Relaxed structures: Fm-3m CdO(100) on Fd-3m MgSc2S4(100)

5 cells of CdO(100) on 1 of MgSc2S4(100), with [031] along [011]; the film is strained by +1.1% and +1.1% in the plane and −0.8% along its normal. The learned potential PET-MAD placed the film on the substrate, for up to three pairs of terminations. DFT then relaxed up to 6 Å on each side of the interface, with the rest of the substrate held and the rest of the film rigid, and the same atoms of each slab alone.

The interface (50 Cd, 7 Mg, 50 O, 28 S and 14 Sc atoms), relaxed in r2SCAN+rVV10:
149
Lattice="7.5195 0 0 0 7.5195 0 0 0 56" pbc="T T F"
S 5.632 0.377 6.939
S 1.776 1.713 7.673
Sc 3.732 0.363 8.228
Mg 7.416 0.268 8.451
S 3.67 5.584 9.613
Sc 1.825 3.394 9.708
S 0.039 5.493 9.859
S 3.916 1.965 10.186
S 7.278 2.042 10.181
Sc 5.59 3.922 10.177
Mg 3.811 7.317 11.43
S 1.825 3.767 12.401
Sc 0.116 5.681 12.547
S 5.797 3.899 12.631
S 1.787 0.047 12.704
Sc 0.025 1.949 12.656
S 5.83 7.513 12.719
Mg 3.76 3.76 13.941
S 0 1.769 15.192
S 0 5.751 15.192
Sc 1.88 0 15.271
Sc 5.64 0 15.271
S 3.76 1.769 15.349
S 3.76 5.751 15.349
Mg 0 3.76 16.6
S 1.991 0 17.851
S 5.529 0 17.851
Sc 3.76 1.88 17.929
Sc 3.76 5.64 17.929
S 1.991 3.76 18.008
S 5.529 3.76 18.008
Mg 0 0 19.258
S 3.78 2.009 20.51
S 7.426 2.062 20.494
S 3.719 5.589 20.524
Sc 1.879 3.764 20.554
Sc 5.577 3.868 20.608
S 0.028 5.544 20.693
Mg 3.875 0.055 22.037
Sc 7.324 1.805 22.926
S 1.684 3.551 23.033
S 1.693 0.153 23.215
S 5.754 3.815 23.234
Sc 0.164 5.622 23.262
S 5.882 7.367 23.395
Mg 3.584 3.734 24.6
S 4.134 1.657 25.647
S 2.019 5.324 25.656
Sc 2.18 0.256 25.762
O 1.236 0.722 27.367
Cd 0.844 2.93 28.136
Cd 6.785 7.363 28.123
Cd 4.042 1.454 28.163
Cd 5.36 4.372 28.24
Cd 2.363 5.702 28.181
O 4.594 6.604 28.212
O 6.219 2.196 28.302
O 3.102 3.561 28.346
O 0.004 5.135 28.282
O 2.31 5.958 30.447
Cd 1.597 0.62 30.516
O 3.814 1.306 30.451
Cd 6.145 2.126 30.53
O 0.894 2.813 30.506
Cd 0.083 5.131 30.516
Cd 4.609 6.628 30.491
O 6.915 7.415 30.48
Cd 3.108 3.6 30.553
O 5.342 4.382 30.566
O 1.602 0.614 32.82
Cd 3.858 1.366 32.82
O 6.114 2.118 32.82
Cd 0.85 2.87 32.82
O 3.106 3.622 32.82
Cd 5.362 4.374 32.82
O 0.098 5.125 32.82
Cd 2.354 5.878 32.82
O 4.61 6.629 32.82
Cd 6.866 7.381 32.82
Cd 1.602 0.614 35.153
O 3.858 1.366 35.153
Cd 6.114 2.118 35.153
O 0.85 2.87 35.153
Cd 3.106 3.622 35.153
O 5.362 4.374 35.153
Cd 0.098 5.125 35.153
O 2.354 5.878 35.153
Cd 4.61 6.629 35.153
O 6.866 7.381 35.153
O 1.602 0.614 37.487
Cd 3.858 1.366 37.487
O 6.114 2.118 37.487
Cd 0.85 2.87 37.487
O 3.106 3.622 37.487
Cd 5.362 4.374 37.487
O 0.098 5.125 37.487
Cd 2.354 5.878 37.487
O 4.61 6.629 37.487
Cd 6.866 7.381 37.487
Cd 1.602 0.614 39.821
O 3.858 1.366 39.821
Cd 6.114 2.118 39.821
O 0.85 2.87 39.821
Cd 3.106 3.622 39.821
O 5.362 4.374 39.821
Cd 0.098 5.125 39.821
O 2.354 5.878 39.821
Cd 4.61 6.629 39.821
O 6.866 7.381 39.821
O 1.602 0.614 42.155
Cd 3.858 1.366 42.155
O 6.114 2.118 42.155
Cd 0.85 2.87 42.155
O 3.106 3.622 42.155
Cd 5.362 4.374 42.155
O 0.098 5.125 42.155
Cd 2.354 5.878 42.155
O 4.61 6.629 42.155
Cd 6.866 7.381 42.155
Cd 1.602 0.614 44.488
O 3.858 1.366 44.488
Cd 6.114 2.118 44.488
O 0.85 2.87 44.488
Cd 3.106 3.622 44.488
O 5.362 4.374 44.488
Cd 0.098 5.125 44.488
O 2.354 5.878 44.488
Cd 4.61 6.629 44.488
O 6.866 7.381 44.488
O 1.602 0.614 46.793
Cd 3.858 1.368 46.803
O 6.113 2.118 46.793
Cd 0.85 2.872 46.803
O 3.106 3.622 46.793
Cd 5.362 4.376 46.803
O 0.098 5.125 46.793
Cd 2.354 5.88 46.803
O 4.609 6.629 46.793
Cd 6.866 7.384 46.803
Cd 1.603 0.616 49.103
O 3.856 1.366 49.114
Cd 6.115 2.12 49.103
O 0.848 2.87 49.114
Cd 3.107 3.624 49.103
O 5.36 4.374 49.114
Cd 0.099 5.128 49.103
O 2.352 5.878 49.114
Cd 4.611 6.632 49.103
O 6.864 7.382 49.114

The strained slab of Fm-3m CdO(100) alone (50 Cd and 50 O atoms), relaxed in r2SCAN+rVV10:
100
Lattice="7.5195 0 0 0 7.5195 0 0 0 34.56" pbc="T T F"
O 1.581 0.615 6.819
Cd 3.84 1.368 6.829
O 6.093 2.119 6.819
Cd 0.832 2.872 6.829
O 3.085 3.623 6.819
Cd 5.343 4.376 6.829
O 0.077 5.127 6.819
Cd 2.336 5.88 6.829
O 4.589 6.631 6.819
Cd 6.847 7.384 6.829
Cd 1.582 0.614 9.131
O 3.836 1.367 9.139
Cd 6.094 2.118 9.131
O 0.829 2.871 9.139
Cd 3.086 3.622 9.131
O 5.34 4.375 9.139
Cd 0.078 5.126 9.131
O 2.333 5.878 9.139
Cd 4.59 6.63 9.131
O 6.844 7.382 9.139
O 1.582 0.614 11.447
Cd 3.838 1.366 11.447
O 6.093 2.118 11.447
Cd 0.83 2.87 11.447
O 3.086 3.622 11.447
Cd 5.342 4.374 11.447
O 0.078 5.126 11.447
Cd 2.334 5.878 11.447
O 4.59 6.63 11.447
Cd 6.845 7.382 11.447
Cd 1.582 0.614 13.78
O 3.838 1.366 13.78
Cd 6.093 2.118 13.78
O 0.83 2.87 13.78
Cd 3.086 3.622 13.78
O 5.342 4.374 13.78
Cd 0.078 5.126 13.78
O 2.334 5.878 13.78
Cd 4.59 6.63 13.78
O 6.845 7.382 13.78
O 1.582 0.614 16.114
Cd 3.838 1.366 16.114
O 6.093 2.118 16.114
Cd 0.83 2.87 16.114
O 3.086 3.622 16.114
Cd 5.342 4.374 16.114
O 0.078 5.126 16.114
Cd 2.334 5.878 16.114
O 4.59 6.63 16.114
Cd 6.845 7.382 16.114
Cd 1.582 0.614 18.448
O 3.838 1.366 18.448
Cd 6.093 2.118 18.448
O 0.83 2.87 18.448
Cd 3.086 3.622 18.448
O 5.342 4.374 18.448
Cd 0.078 5.126 18.448
O 2.334 5.878 18.448
Cd 4.59 6.63 18.448
O 6.845 7.382 18.448
O 1.582 0.614 20.782
Cd 3.838 1.366 20.782
O 6.093 2.118 20.782
Cd 0.83 2.87 20.782
O 3.086 3.622 20.782
Cd 5.342 4.374 20.782
O 0.078 5.126 20.782
Cd 2.334 5.878 20.782
O 4.59 6.63 20.782
Cd 6.845 7.382 20.782
Cd 1.582 0.614 23.115
O 3.838 1.366 23.115
Cd 6.093 2.118 23.115
O 0.83 2.87 23.115
Cd 3.086 3.622 23.115
O 5.342 4.374 23.115
Cd 0.078 5.126 23.115
O 2.334 5.878 23.115
Cd 4.59 6.63 23.115
O 6.845 7.382 23.115
O 1.581 0.614 25.42
Cd 3.837 1.369 25.43
O 6.093 2.118 25.42
Cd 0.83 2.873 25.43
O 3.085 3.622 25.42
Cd 5.341 4.377 25.43
O 0.077 5.126 25.42
Cd 2.333 5.88 25.43
O 4.589 6.63 25.42
Cd 6.845 7.384 25.43
Cd 1.583 0.617 27.731
O 3.835 1.367 27.741
Cd 6.094 2.12 27.731
O 0.828 2.871 27.741
Cd 3.086 3.624 27.731
O 5.339 4.375 27.741
Cd 0.079 5.128 27.731
O 2.332 5.878 27.741
Cd 4.59 6.632 27.731
O 6.843 7.382 27.741
